Relaxed point defects in RbNa2 (Fd-3m)

Each is one defect in a periodic cell, named by the atoms that it adds and removes. Nearby atoms may have rearranged, and its site needn't be the most stable one. Unless it was free, the lattice is the bulk crystal's, which may come from another functional.

One Na vacancy (Na31Rb16), relaxed in r2SCAN:
47
Lattice="-10.875 10.875 0 0 -10.875 -10.875 -10.875 0 10.875" pbc="T T T"
Rb -1.354 -6.799 -6.799
Rb -6.799 -1.354 -6.799
Na -5.437 -5.437 -5.437
Na -13.592 -2.717 -5.412
Na -2.719 -2.719 -5.437
Na -10.875 0 -5.437
Rb -9.521 -4.076 -4.076
Rb -14.951 1.354 -4.076
Na -13.592 -5.412 -2.717
Na -2.719 -5.437 -2.719
Na -16.287 -2.717 -2.717
Na -5.437 -2.719 -2.719
Na -8.155 0.002 -2.719
Na -10.873 2.72 -2.719
Rb -6.799 -6.799 -1.354
Rb -12.24 -1.366 -1.366
Rb -1.359 -1.359 -1.359
Rb -6.792 4.083 -1.368
Na -10.875 -5.437 0
Na -8.155 -2.719 0.002
Na -16.312 0 0
Na -5.437 0 0
Na -13.594 2.72 0.002
Na -2.72 2.719 -0.002
Na -10.875 5.437 0
Na -8.156 8.155 -0.002
Rb -14.951 -4.076 1.354
Rb -20.384 1.366 1.366
Rb -9.516 1.359 1.359
Rb -14.958 6.792 1.368
Na -10.873 -2.719 2.72
Na -13.594 0.002 2.72
Na -2.72 -0.002 2.719
Na -16.338 2.717 2.717
Na -5.437 2.719 2.719
Na -19.033 5.412 2.717
Na -8.156 5.437 2.719
Na -10.877 8.155 2.719
Rb -6.792 -1.368 4.083
Rb -12.243 4.083 4.083
Na -10.875 0 5.437
Na -19.033 2.717 5.412
Na -8.156 2.719 5.437
Rb -14.958 1.368 6.792
Rb -20.382 6.792 6.792
Na -8.156 -0.002 8.155
Na -10.877 2.719 8.155
